Relaxed structures from a DFT study of interstitial As at the Σ13 (510)[001] symmetric tilt grain boundary in diamond-cubic Si

They can include metastable forms and reference structures, such as a clean host or a free molecule. Learned potentials proposed many of the starting structures, and made any amorphous part.

A periodic cell (AsSi232, net moment 1 μB), relaxed in r2SCAN:
233
Lattice="10.8885 0 0 5.4442 13.8801 0 0 0 31.4618" pbc="T T T"
Si 5.046 6.459 0.204
Si 10.491 6.46 0.206
Si 5.805 10.178 0.27
Si 11.25 10.178 0.268
Si 4.03 8.57 0.503
Si 9.475 8.572 0.504
Si 3.293 5 0.927
Si 8.736 4.999 0.924
Si 5.907 2.329 0.995
Si 11.351 2.33 0.997
Si 6.967 6.336 1.721
Si 12.411 6.335 1.722
Si 7.997 12.947 1.974
Si 13.441 12.948 1.977
Si 6.302 11.227 2.292
Si 11.746 11.227 2.292
Si 4.543 3.727 2.396
Si 9.984 3.726 2.396
Si 8.397 8.056 2.591
Si 13.841 8.056 2.591
Si 1.574 1.07 2.728
Si 7.016 1.071 2.729
Si 9.866 12.309 3.3
Si 15.311 12.31 3.3
Si 5.804 5.338 3.47
Si 11.247 5.336 3.469
Si 3.046 2.603 3.824
Si 8.487 2.602 3.825
Si 7.223 9.7 3.812
Si 12.667 9.7 3.812
Si 4.361 7.014 4.273
Si 9.804 7.013 4.272
Si 0.245 0.086 4.389
Si 5.687 0.086 4.39
Si 1.755 4.249 4.959
Si 7.197 4.249 4.961
Si 8.592 11.211 4.958
Si 14.036 11.212 4.955
Si 5.776 8.606 5.339
Si 11.22 8.603 5.34
Si 4.363 1.627 5.51
Si 9.807 1.625 5.508
Si 3.066 5.929 5.935
Si 8.51 5.928 5.933
Si 7.134 12.84 5.92
Si 12.579 12.84 5.919
Si 5.773 3.218 6.537
Si 11.216 3.218 6.53
Si 4.484 10.164 6.54
Si 9.928 10.159 6.542
Si 7.117 7.519 6.971
Si 12.562 7.52 6.975
Si 3.024 0.525 7.072
Si 8.473 0.521 7.072
Si 4.41 4.866 7.536
Si 9.861 4.869 7.529
Si 5.803 11.798 7.581
Si 11.249 11.796 7.577
Si 1.674 2.121 8.124
Si 7.133 2.123 8.124
Si 8.524 9.076 8.082
Si 13.966 9.085 8.078
Si 5.746 6.474 8.585
Si 11.189 6.476 8.591
Si 9.834 13.351 8.682
Si 15.277 13.352 8.694
Si 3.028 3.773 9.113
Si 8.496 3.775 9.113
Si 7.198 10.706 9.121
Si 12.644 10.716 9.127
Si 5.78 1.06 9.72
Si 11.217 1.066 9.735
Si 4.401 8.04 9.732
Si 9.849 8.041 9.745
Si 7.093 5.37 10.136
Si 12.513 5.367 10.157
Si 8.486 12.266 10.313
Si 13.932 12.271 10.334
Si 4.439 2.726 10.674
Si 9.892 2.744 10.707
Si 5.85 9.662 10.707
Si 11.299 9.674 10.715
Si 2.939 6.93 11.257
Si 8.398 6.92 11.273
Si 7.06 13.837 11.387
Si 12.506 13.86 11.398
Si 5.728 4.383 11.769
Si 11.179 4.392 11.839
Si 4.483 11.166 11.865
Si 9.926 11.191 11.854
Si 3.069 1.616 12.178
Si 8.489 1.664 12.203
Si 7.118 8.571 12.37
Si 12.559 8.572 12.38
Si 4.299 5.932 12.868
Si 9.708 5.938 12.949
Si 5.655 12.809 13.089
Si 11.098 12.826 13.094
Si 1.79 3.22 13.222
Si 7.151 3.252 13.231
Si 14.446 9.646 13.395
Si 8.979 9.683 13.373
Si 5.254 7.922 13.707
Si 10.66 7.974 13.7
Si 9.649 0.644 13.944
Si 4.207 0.661 13.97
Si 3.166 4.661 14.531
Si 8.458 4.676 14.586
Si 11.427 1.972 14.717
Si 5.954 2.017 14.775
Si 6.729 12.322 15.198
Si 12.176 12.312 15.186
Si 8.507 10.715 15.42
Si 13.96 10.702 15.428
Si 2.299 0.556 15.513
Si 7.732 0.554 15.484
Si 12.052 5.397 15.611
Si 10.339 3.751 15.772
Si 5.828 7.502 15.931
Si 11.238 7.559 15.915
Si 5.018 3.798 15.994
Si 6.812 5.383 16.224
Si 13.03 8.945 16.665
Si 7.587 8.959 16.659
Si 4.972 11.622 16.738
Si 10.415 11.619 16.726
As 1.737 4.26 17.537
Si 3.93 7.642 17.47
Si 9.352 7.617 17.469
Si 2.889 1.022 17.73
Si 8.325 1.021 17.688
Si 10.044 2.766 17.948
Si 4.565 2.774 18.056
Si 6.355 10.237 18.143
Si 11.787 10.229 18.133
Si 7.924 5.886 18.319
Si 9.313 12.888 18.465
Si 14.752 12.899 18.465
Si 2.693 6.015 18.699
Si 1.002 1.655 19.033
Si 6.471 1.668 19.033
Si 5.095 8.63 19.226
Si 10.534 8.616 19.218
Si 9.135 4.255 19.526
Si 7.854 11.354 19.577
Si 13.286 11.356 19.568
Si 3.818 4.263 19.747
Si 6.544 6.944 20.03
Si 11.972 6.997 20.146
Si 10.65 13.878 20.123
Si 16.088 13.866 20.139
Si 2.308 2.744 20.714
Si 7.772 2.742 20.695
Si 9.146 9.708 20.716
Si 14.584 9.718 20.719
Si 10.557 5.342 21.102
Si 5.236 5.35 21.226
Si 6.527 12.329 21.26
Si 11.966 12.336 21.256
Si 3.759 1.107 21.672
Si 9.204 1.106 21.673
Si 7.835 8.029 21.694
Si 13.286 8.068 21.765
Si 11.855 3.788 22.303
Si 5.119 10.74 22.298
Si 10.565 10.741 22.296
Si 6.497 3.767 22.361
Si 9.22 6.43 22.741
Si 3.788 6.439 22.769
Si 7.864 13.427 22.829
Si 13.303 13.431 22.827
Si 10.533 2.15 23.338
Si 5.097 2.152 23.335
Si 6.475 9.082 23.294
Si 11.923 9.113 23.341
Si 2.365 4.873 23.851
Si 7.854 4.869 23.897
Si 9.196 11.822 23.889
Si 14.642 11.831 23.889
Si 1.054 0.593 24.448
Si 5.148 7.486 24.378
Si 10.588 7.482 24.358
Si 6.492 0.588 24.451
Si 3.692 3.233 24.879
Si 9.159 3.223 24.911
Si 7.836 10.172 24.888
Si 13.287 10.194 24.919
Si 6.485 5.913 25.523
Si 11.925 5.915 25.512
Si 5.104 12.884 25.49
Si 10.545 12.879 25.493
Si 3.806 8.589 25.933
Si 9.244 8.578 25.92
Si 2.399 1.676 26.084
Si 7.838 1.673 26.088
Si 5.023 4.281 26.473
Si 10.486 4.277 26.489
Si 6.415 11.203 26.467
Si 11.858 11.211 26.486
Si 13.372 7.039 27.043
Si 7.931 7.037 27.051
Si 3.809 0.082 27.155
Si 9.255 0.083 27.158
Si 6.392 2.767 27.617
Si 11.852 2.765 27.627
Si 5.129 9.558 27.614
Si 10.568 9.552 27.605
Si 7.811 12.286 27.96
Si 13.256 12.292 27.973
Si 3.751 5.379 28.131
Si 9.197 5.375 28.135
Si 6.598 8.02 28.709
Si 12.039 8.017 28.704
Si 5.217 1.123 28.84
Si 10.666 1.122 28.84
Si 9.073 10.674 29.036
Si 14.517 10.677 29.042
Si 1.877 4.293 29.147
Si 7.315 4.292 29.139
Si 5.62 6.013 29.457
Si 11.066 6.01 29.461
Si 6.648 13.279 29.711
Si 12.092 13.286 29.72
Si 7.71 9.276 30.438
Si 13.153 9.273 30.436
Si 4.879 11.944 30.513
Si 10.325 11.942 30.508
Si 4.14 1.632 30.929
Si 9.587 1.634 30.928
Si 2.368 3.238 31.168
Si 7.81 3.238 31.162
Si 8.569 13.4 31.228
Si 14.015 13.405 31.233

A periodic cell (Si232), relaxed in r2SCAN:
232
Lattice="10.8885 0 0 5.4442 13.8801 0 0 0 31.4618" pbc="T T T"
Si 5.043 6.457 0.2
Si 10.487 6.457 0.2
Si 5.799 10.177 0.265
Si 11.243 10.177 0.265
Si 4.024 8.568 0.499
Si 9.468 8.568 0.498
Si 3.29 4.995 0.922
Si 8.735 4.995 0.922
Si 5.905 2.326 0.995
Si 11.349 2.326 0.995
Si 6.968 6.335 1.719
Si 12.412 6.335 1.719
Si 8.002 12.947 1.974
Si 13.446 12.947 1.974
Si 6.306 11.226 2.291
Si 11.75 11.226 2.292
Si 4.544 3.728 2.395
Si 9.988 3.728 2.395
Si 8.402 8.055 2.593
Si 13.846 8.055 2.593
Si 1.581 1.073 2.731
Si 7.025 1.073 2.73
Si 9.874 12.313 3.303
Si 15.318 12.313 3.303
Si 5.81 5.337 3.471
Si 11.254 5.337 3.471
Si 3.054 2.605 3.832
Si 8.498 2.605 3.832
Si 7.232 9.703 3.816
Si 12.677 9.703 3.817
Si 4.372 7.017 4.279
Si 9.816 7.017 4.279
Si 0.256 0.089 4.396
Si 5.7 0.089 4.396
Si 1.765 4.256 4.966
Si 7.209 4.256 4.966
Si 8.604 11.214 4.964
Si 14.048 11.214 4.963
Si 5.79 8.608 5.349
Si 11.234 8.608 5.349
Si 4.381 1.633 5.518
Si 9.825 1.633 5.519
Si 3.081 5.933 5.946
Si 8.525 5.934 5.945
Si 7.151 12.848 5.929
Si 12.596 12.848 5.929
Si 5.792 3.226 6.548
Si 11.237 3.226 6.548
Si 4.501 10.168 6.552
Si 9.945 10.167 6.553
Si 7.136 7.528 6.987
Si 12.581 7.528 6.987
Si 3.046 0.531 7.084
Si 8.491 0.53 7.084
Si 4.433 4.877 7.548
Si 9.877 4.877 7.548
Si 5.823 11.805 7.59
Si 11.267 11.805 7.59
Si 1.71 2.136 8.142
Si 7.155 2.135 8.142
Si 8.545 9.087 8.1
Si 13.989 9.088 8.099
Si 5.768 6.482 8.606
Si 11.213 6.482 8.606
Si 9.859 13.365 8.702
Si 15.303 13.365 8.703
Si 3.071 3.786 9.142
Si 8.514 3.787 9.142
Si 7.223 10.726 9.138
Si 12.667 10.726 9.138
Si 5.803 1.079 9.745
Si 11.247 1.079 9.745
Si 4.429 8.046 9.761
Si 9.874 8.045 9.762
Si 7.104 5.38 10.171
Si 12.548 5.38 10.172
Si 8.512 12.285 10.34
Si 13.957 12.284 10.341
Si 4.488 2.756 10.724
Si 9.932 2.757 10.724
Si 5.882 9.678 10.726
Si 11.326 9.679 10.727
Si 2.978 6.924 11.294
Si 8.422 6.924 11.295
Si 7.094 13.876 11.412
Si 12.539 13.876 11.412
Si 5.777 4.408 11.857
Si 11.221 4.408 11.858
Si 4.511 11.19 11.874
Si 9.955 11.191 11.873
Si 3.089 1.675 12.219
Si 8.533 1.676 12.219
Si 7.152 8.58 12.387
Si 12.596 8.58 12.387
Si 4.303 5.941 12.959
Si 9.748 5.941 12.96
Si 5.68 12.838 13.097
Si 11.124 12.838 13.097
Si 1.823 3.285 13.294
Si 7.266 3.286 13.294
Si 9.028 9.669 13.398
Si 14.472 9.668 13.399
Si 5.28 7.947 13.716
Si 10.723 7.947 13.716
Si 4.247 0.678 13.972
Si 9.691 0.678 13.971
Si 3.183 4.688 14.695
Si 8.627 4.687 14.696
Si 6.013 2.019 14.768
Si 11.458 2.019 14.768
Si 6.745 12.326 15.192
Si 12.19 12.326 15.192
Si 8.521 10.717 15.425
Si 13.965 10.717 15.425
Si 2.321 0.557 15.491
Si 7.766 0.557 15.491
Si 5.837 7.497 15.93
Si 11.281 7.498 15.93
Si 5.082 3.777 15.997
Si 10.526 3.777 15.996
Si 6.857 5.386 16.229
Si 12.301 5.387 16.227
Si 7.589 8.959 16.652
Si 13.033 8.959 16.653
Si 4.975 11.628 16.726
Si 10.42 11.628 16.726
Si 3.912 7.618 17.45
Si 9.356 7.619 17.45
Si 2.878 1.007 17.705
Si 8.323 1.008 17.704
Si 4.574 2.728 18.023
Si 10.019 2.729 18.023
Si 6.335 10.226 18.126
Si 11.78 10.227 18.127
Si 2.478 5.898 18.323
Si 7.922 5.899 18.324
Si 9.299 12.881 18.462
Si 14.743 12.882 18.461
Si 1.006 1.641 19.034
Si 6.451 1.641 19.034
Si 5.07 8.617 19.202
Si 10.514 8.617 19.202
Si 3.647 4.252 19.547
Si 9.092 4.252 19.548
Si 7.825 11.349 19.563
Si 13.27 11.35 19.563
Si 6.508 6.937 20.01
Si 11.953 6.937 20.009
Si 10.625 13.866 20.127
Si 16.068 13.866 20.127
Si 2.276 2.74 20.695
Si 7.72 2.74 20.695
Si 9.114 9.698 20.697
Si 14.559 9.698 20.697
Si 5.089 5.346 21.08
Si 10.534 5.346 21.08
Si 6.499 12.321 21.249
Si 11.943 12.322 21.25
Si 3.729 1.107 21.66
Si 9.173 1.107 21.66
Si 7.799 8.021 21.676
Si 13.243 8.021 21.676
Si 6.379 3.787 22.283
Si 11.824 3.787 22.284
Si 5.088 10.728 22.279
Si 10.532 10.729 22.279
Si 3.744 6.427 22.718
Si 9.188 6.427 22.718
Si 7.834 13.424 22.815
Si 13.278 13.424 22.816
Si 5.057 2.149 23.322
Si 10.501 2.149 23.322
Si 6.448 9.077 23.279
Si 11.892 9.077 23.278
Si 2.335 4.867 23.831
Si 7.779 4.867 23.83
Si 9.17 11.819 23.873
Si 14.614 11.819 23.873
Si 5.112 7.472 24.337
Si 10.556 7.472 24.337
Si 1.022 0.589 24.434
Si 6.466 0.589 24.434
Si 3.658 3.229 24.869
Si 9.102 3.229 24.869
Si 7.81 10.168 24.873
Si 13.254 10.167 24.872
Si 6.451 5.909 25.492
Si 11.895 5.909 25.492
Si 5.077 12.875 25.476
Si 10.521 12.875 25.476
Si 3.777 8.575 25.902
Si 9.222 8.575 25.903
Si 2.368 1.669 26.072
Si 7.812 1.67 26.072
Si 4.999 4.276 26.458
Si 10.443 4.276 26.458
Si 6.393 11.197 26.455
Si 11.837 11.197 26.455
Si 7.903 7.03 27.025
Si 13.347 7.03 27.026
Si 3.786 0.078 27.143
Si 9.231 0.078 27.143
Si 6.37 2.764 27.605
Si 11.814 2.764 27.604
Si 5.104 9.546 27.588
Si 10.549 9.546 27.589
Si 13.237 12.278 27.95
Si 7.793 12.278 27.95
Si 3.728 5.374 28.118
Si 9.172 5.374 28.118
Si 6.577 8.013 28.69
Si 12.021 8.013 28.691
Si 5.201 1.116 28.828
Si 10.645 1.116 28.828
Si 9.059 10.668 29.026
Si 14.503 10.668 29.026
Si 1.852 4.286 29.13
Si 7.296 4.287 29.13
Si 5.6 6.008 29.447
Si 11.045 6.008 29.447
Si 6.634 13.276 29.702
Si 12.079 13.276 29.702
Si 7.698 9.267 30.426
Si 13.142 9.267 30.426
Si 4.868 11.936 30.499
Si 10.312 11.936 30.499
Si 4.135 1.628 30.923
Si 9.579 1.628 30.923
Si 2.36 3.237 31.156
Si 7.804 3.237 31.156
Si 8.559 13.397 31.222
Si 14.004 13.397 31.222
